Relaxed point defects in In2S3 (I41/amd)

Each is one defect in a periodic cell, named by the atoms that it adds and removes. Nearby atoms may have rearranged, and its site needn't be the most stable one. Unless it was free, the lattice is the bulk crystal's, which may come from another functional.

Yb in place of one In atom (In31S48Yb, charge -1), relaxed in r2SCAN:
80
Lattice="-7.6751 -7.6751 0 7.6751 -7.6751 0 -3.8375 -3.8375 16.3348" pbc="T T T"
S -1.871 -13.434 0.017
S 1.861 -13.447 0.014
S -1.855 -5.768 0.01
S 1.872 -5.758 0.021
In -3.832 -9.599 1.479
In 3.84 -9.604 1.47
S -0.009 -15.279 2.525
S -0.004 -11.61 2.538
S 0.002 -7.594 2.524
S 0.005 -3.938 2.531
In -1.786 -13.444 2.685
In 1.775 -13.45 2.689
In -1.783 -5.764 2.684
In 1.788 -5.771 2.688
S -3.841 -4.04 2.742
S -3.836 -11.68 2.832
S -3.84 -7.525 2.84
S 3.839 -7.518 2.838
S -2.1 -13.401 5.318
S -5.631 -5.815 5.306
S -2.045 -5.811 5.305
S 2.101 -5.725 5.319
In -3.835 -11.362 5.484
Yb 3.833 -11.339 5.471
In -3.834 -7.812 5.491
In 3.835 -7.808 5.51
S -5.669 -9.594 5.62
S -2.002 -9.595 5.627
S 1.913 -9.442 5.642
S 5.755 -9.444 5.644
In -0.011 -13.469 6.671
In 0.012 -5.789 6.67
S -3.839 -11.461 8.149
S -7.673 -11.473 8.184
S -0.006 -11.477 8.183
S 3.832 -11.445 8.203
In -5.76 -9.594 8.163
In -1.918 -9.599 8.171
In 1.904 -9.583 8.15
In 5.757 -9.587 8.152
S -7.655 -7.717 8.242
S -3.836 -7.73 8.154
S -0.028 -7.712 8.24
S 3.832 -7.711 8.174
In -3.839 -13.422 9.664
In -3.839 -5.748 9.658
S -9.495 -9.604 10.707
S -5.841 -9.615 10.713
S -1.844 -9.616 10.721
S 1.825 -9.6 10.707
In -7.676 -11.391 10.832
In 0.001 -11.384 10.83
In -7.668 -7.831 10.869
In -0.013 -7.834 10.868
S -5.926 -13.44 11.019
S -1.749 -13.436 11.018
S 1.748 -13.442 11.026
S -1.75 -5.771 11.025
S 0.004 -15.188 13.502
S -7.675 -11.68 13.488
S 0.005 -11.681 13.485
S 0.001 -7.511 13.499
In -5.617 -13.426 13.645
In -2.054 -13.431 13.643
In -5.611 -5.755 13.646
In -2.055 -5.752 13.65
S -3.838 -15.26 13.788
S -3.833 -11.599 13.778
S -3.83 -7.591 13.782
S -3.834 -3.917 13.777
In -0.002 -9.601 14.845
In -7.675 -9.602 14.854
In -3.833 -15.357 16.333
S -5.702 -13.435 16.299
S -1.971 -13.433 16.295
In -3.831 -11.514 16.322
In 3.834 -11.513 16.321
In -3.835 -7.678 16.326
S -5.702 -5.755 16.296
S -1.965 -5.756 16.305

Yb in place of one In atom (In31S48Yb, charge +1, atomic moments summing to 1.6 μB), loosely relaxed in r2SCAN:
80
Lattice="-7.6751 -7.6751 0 7.6751 -7.6751 0 -3.8375 -3.8375 16.3348" pbc="T T T"
S -1.865 -13.431 0.019
S 1.856 -13.444 0.013
S -1.858 -5.766 0.013
S 1.865 -5.757 0.018
In -3.837 -9.598 1.467
In 3.836 -9.592 1.459
S -0.013 -15.257 2.527
S 0.003 -11.632 2.537
S 0.007 -7.577 2.528
S -0.004 -3.954 2.536
In 1.805 -13.456 2.675
In -1.819 -13.437 2.681
In -1.812 -5.771 2.674
In 1.816 -5.762 2.683
S -3.836 -11.671 2.836
S -3.837 -7.524 2.841
S 3.837 -7.52 2.842
S -3.841 -4.014 2.771
S -2.092 -13.407 5.315
S -5.625 -5.818 5.304
S -2.056 -5.811 5.306
S 2.092 -5.729 5.316
In -3.833 -11.361 5.499
Yb 3.827 -11.381 5.5
In -3.835 -7.834 5.503
In 3.833 -7.76 5.518
S -5.673 -9.601 5.62
S -1.994 -9.599 5.623
S 1.978 -9.496 5.644
S 5.686 -9.502 5.645
In -0.011 -13.447 6.689
In 0.011 -5.772 6.687
In -1.912 -17.247 8.184
S -7.681 -11.46 8.18
S -3.836 -11.466 8.152
S 0.01 -11.462 8.182
S 3.84 -11.457 8.195
In -5.753 -9.598 8.168
In -1.918 -9.599 8.171
In 1.915 -9.571 8.185
S -7.659 -7.72 8.214
S -3.836 -7.729 8.153
S -0.013 -7.718 8.213
S 3.839 -7.716 8.166
In -3.837 -13.421 9.672
In -3.835 -5.766 9.671
S -9.506 -9.596 10.727
S -5.835 -9.607 10.716
S -1.838 -9.608 10.717
S 1.835 -9.596 10.728
In -7.673 -11.378 10.826
In 0.004 -11.377 10.827
In -7.665 -7.831 10.853
In -0.007 -7.831 10.851
S -5.932 -13.436 11.015
S -1.74 -13.436 11.012
S 1.745 -13.441 11.017
S -1.743 -5.765 11.019
S -0.001 -15.196 13.496
S -7.675 -11.674 13.486
S 0.001 -11.672 13.485
S 0 -7.517 13.494
In -5.65 -13.429 13.636
In -2.022 -13.43 13.631
In -5.651 -5.758 13.634
In -2.023 -5.754 13.641
S -3.836 -15.242 13.782
S -3.835 -11.618 13.776
S -3.836 -7.569 13.781
S -3.841 -3.944 13.776
In 0 -9.598 14.849
In -7.676 -9.601 14.854
In -3.835 -15.353 16.327
S -5.699 -13.433 16.301
S -1.976 -13.433 16.292
In -3.832 -11.515 16.319
In 3.828 -11.515 16.318
In -3.839 -7.679 16.325
S -5.702 -5.759 16.293
S -1.977 -5.758 16.303

Yb in place of one In atom (In31S48Yb, atomic moments summing to 0.9 μB), loosely relaxed in r2SCAN:
80
Lattice="-7.6751 -7.6751 0 7.6751 -7.6751 0 -3.8375 -3.8375 16.3348" pbc="T T T"
S -1.87 -13.434 0.016
S 1.862 -13.446 0.01
S -1.861 -5.769 0.008
S 1.87 -5.761 0.014
In -3.837 -9.598 1.473
In 3.835 -9.591 1.459
S -0.01 -15.279 2.532
S 0.005 -11.613 2.535
S 0.006 -7.602 2.53
S -0.004 -3.937 2.536
In 1.774 -13.455 2.665
In -1.782 -13.439 2.672
In -1.776 -5.775 2.662
In 1.78 -5.767 2.671
S -3.837 -11.68 2.837
S -3.838 -7.517 2.842
S 3.837 -7.513 2.844
S -3.838 -4.018 2.769
S -2.085 -13.402 5.318
S -5.624 -5.804 5.312
S -2.051 -5.802 5.31
S 2.085 -5.727 5.318
In -3.837 -11.364 5.478
Yb 3.837 -11.368 5.478
In -3.837 -7.822 5.485
In 3.838 -7.748 5.501
S -5.669 -9.595 5.628
S -2.005 -9.595 5.631
S 1.99 -9.495 5.647
S 5.685 -9.496 5.65
In -0.009 -13.446 6.691
In 0.01 -5.769 6.69
S -3.838 -11.47 8.141
S -3.837 -7.728 8.143
In -1.911 -17.244 8.188
S -7.684 -11.459 8.189
S 0.012 -11.46 8.188
S 3.839 -11.454 8.179
In -5.753 -9.599 8.17
In -1.922 -9.601 8.172
In 1.91 -9.569 8.185
S -7.658 -7.718 8.221
S -0.017 -7.718 8.218
S 3.836 -7.715 8.156
In -3.838 -13.423 9.668
In -3.837 -5.764 9.662
S -9.5 -9.599 10.723
S -5.843 -9.611 10.711
S -1.832 -9.609 10.711
S 1.827 -9.597 10.722
In -7.675 -11.387 10.844
In 0.002 -11.385 10.843
In -7.665 -7.828 10.869
In -0.009 -7.826 10.867
S -5.927 -13.438 11.013
S -1.747 -13.439 11.01
S 1.752 -13.44 11.014
S -1.752 -5.766 11.015
S 0.001 -15.19 13.495
S -7.676 -11.684 13.487
S 0.001 -11.682 13.484
S 0 -7.512 13.493
In -5.614 -13.43 13.649
In -2.06 -13.434 13.642
In -5.614 -5.756 13.648
In -2.059 -5.756 13.652
S -3.839 -15.265 13.783
S -3.836 -11.6 13.778
S -3.836 -7.59 13.784
S -3.838 -3.924 13.78
In 0.001 -9.601 14.845
In -7.675 -9.603 14.851
In -3.836 -15.355 16.326
S -5.705 -13.436 16.305
S -1.972 -13.434 16.295
In -3.834 -11.519 16.321
In 3.83 -11.518 16.322
In -3.838 -7.681 16.326
S -5.704 -5.76 16.298
S -1.971 -5.76 16.306

Yb in place of one In atom (In31S48Yb, charge +3), loosely relaxed in r2SCAN:
80
Lattice="-7.6751 -7.6751 0 7.6751 -7.6751 0 -3.8375 -3.8375 16.3348" pbc="T T T"
S 1.894 -9.635 0.014
In -7.6 -7.74 0.014
In 0.027 -7.724 0.028
In 0.028 -3.884 0.02
S 1.922 -1.981 0.005
S 1.884 -13.464 0.072
S -1.827 -5.817 0.067
S 1.899 -5.805 0.054
In -3.772 -9.67 1.497
In 3.909 -9.631 1.478
In -1.767 -13.527 2.523
S 0.019 -15.309 2.57
S 0.008 -11.662 2.57
S 0.048 -7.648 2.582
S 0.039 -3.976 2.576
In -5.818 -5.857 2.714
In -1.728 -5.815 2.704
In 1.799 -5.806 2.685
S -3.779 -4.031 2.821
S -3.776 -11.761 2.901
S -3.787 -7.596 2.88
S 3.901 -7.544 2.913
Yb 0.03 -11.463 5.298
S -5.594 -5.697 5.283
S -2.055 -5.83 5.351
S 2.102 -5.825 5.363
In -3.806 -3.814 5.415
S -2.002 -13.323 5.502
In -3.977 -11.384 5.485
In 3.854 -7.822 5.507
In -3.947 -7.733 5.495
S -5.757 -9.56 5.709
S -2.083 -9.641 5.687
S 2.008 -9.615 5.669
S 5.66 -9.612 5.7
In 0.007 -5.861 6.7
S -0.94 -13.428 7.342
S -0.149 -11.603 8.075
S 3.721 -11.57 8.13
S -3.917 -7.781 8.14
S 3.918 -7.782 8.141
S -3.82 -11.543 8.158
In -5.67 -9.829 8.203
In 1.998 -9.513 8.22
S -0.01 -7.819 8.231
S -0.004 -3.87 8.218
In -2.049 -2.247 8.191
In -1.999 -9.586 8.267
In -3.842 -13.508 9.696
In -3.861 -5.844 9.705
S -9.46 -9.577 10.642
S 1.763 -9.72 10.693
S -5.887 -9.587 10.665
S -1.88 -9.619 10.786
In -7.681 -11.44 10.899
In -0.024 -7.856 10.909
S -5.928 -13.485 11.012
S -1.721 -13.495 10.996
S 1.689 -13.487 10.991
In -0.101 -11.415 10.971
S -1.76 -5.792 11.016
In -7.664 -7.859 11.111
S -7.65 -11.711 13.499
S 0.032 -11.722 13.54
S 0.033 -7.543 13.501
S 0.026 -15.223 13.604
S -3.779 -15.28 13.728
In -5.578 -13.463 13.657
In -2.033 -13.428 13.702
In -5.555 -5.777 13.666
In -2.027 -5.813 13.686
S -3.817 -11.627 13.803
S -3.813 -7.631 13.799
S -3.777 -3.959 13.794
In -7.641 -9.671 14.923
In 0.002 -9.611 14.873
S -5.63 -17.294 16.298
In -3.77 -15.39 16.258
S -5.641 -13.509 16.317
S -5.646 -5.776 16.316

Yb in place of one In atom (In31S48Yb, charge +2, atomic moments summing to 0.8 μB), loosely relaxed in r2SCAN:
80
Lattice="-7.6751 -7.6751 0 7.6751 -7.6751 0 -3.8375 -3.8375 16.3348" pbc="T T T"
S -1.83 -13.44 0.04
S -1.856 -5.805 0.026
S 1.865 -5.795 0.025
In 0.007 -3.873 0.001
In 0.013 -0.041 -0.001
S 1.848 -13.449 0.07
In 3.86 -9.675 1.447
In -3.836 -9.658 1.453
S -0.001 -15.332 2.532
S 0.007 -7.641 2.541
S 0 -3.968 2.553
In -1.832 -13.557 2.655
S -0.002 -11.683 2.676
In -5.853 -5.882 2.72
In -1.762 -5.808 2.665
In 1.763 -5.801 2.669
S -3.86 -11.726 2.804
S 3.786 -7.618 2.831
S -3.81 -4.059 2.806
S -3.79 -7.609 2.852
S -2.112 -13.472 5.196
S -2.06 -5.861 5.33
S 2.07 -5.859 5.329
S -5.569 -5.777 5.272
In -3.838 -11.507 5.408
In 3.869 -7.827 5.437
In -3.84 -3.845 5.41
Yb -0.028 -11.704 5.509
In -3.88 -7.803 5.462
S 5.639 -9.667 5.648
S -5.64 -9.655 5.66
S -1.981 -9.712 5.707
S 1.977 -9.708 5.707
In 0.002 -5.885 6.676
S -0.401 -13.258 7.715
S -3.746 -11.586 8.137
S -3.904 -7.793 8.119
S 3.928 -7.795 8.109
S -3.917 -3.918 8.138
In -2.031 -2.241 8.136
In -5.62 -9.901 8.15
S 0.011 -7.808 8.246
S 0.012 -3.876 8.191
In -1.99 -9.565 8.315
In 2.029 -9.548 8.289
S -0.008 -11.417 8.414
In -3.8 -13.539 9.687
In -3.855 -5.868 9.701
S -9.435 -9.524 10.583
S -5.868 -9.546 10.605
S 1.822 -9.581 10.809
In -7.657 -11.382 10.887
S -1.896 -9.51 10.852
In -0.001 -7.78 10.909
S -5.902 -13.431 11.011
S -1.717 -13.441 11.045
S 1.712 -13.446 11.007
In -7.645 -7.783 11.029
S -1.75 -5.735 11.007
In -0.08 -11.276 11.076
S -7.661 -11.682 13.483
S 0.021 -7.506 13.519
S 0.006 -15.218 13.558
S 0.005 -11.707 13.59
In -5.588 -13.471 13.665
In -2.079 -13.474 13.689
In -5.578 -5.774 13.655
In -2.049 -5.779 13.66
S -3.826 -15.318 13.761
S -3.833 -11.63 13.782
S -3.825 -7.609 13.778
S -3.814 -3.942 13.783
In -7.686 -9.641 14.904
In 0.013 -9.575 14.893
In -3.828 -15.38 16.323
S -5.675 -13.49 16.32
S -1.991 -13.496 16.329
In -3.831 -11.551 16.33
S -5.685 -5.792 16.29
S -1.967 -5.786 16.292
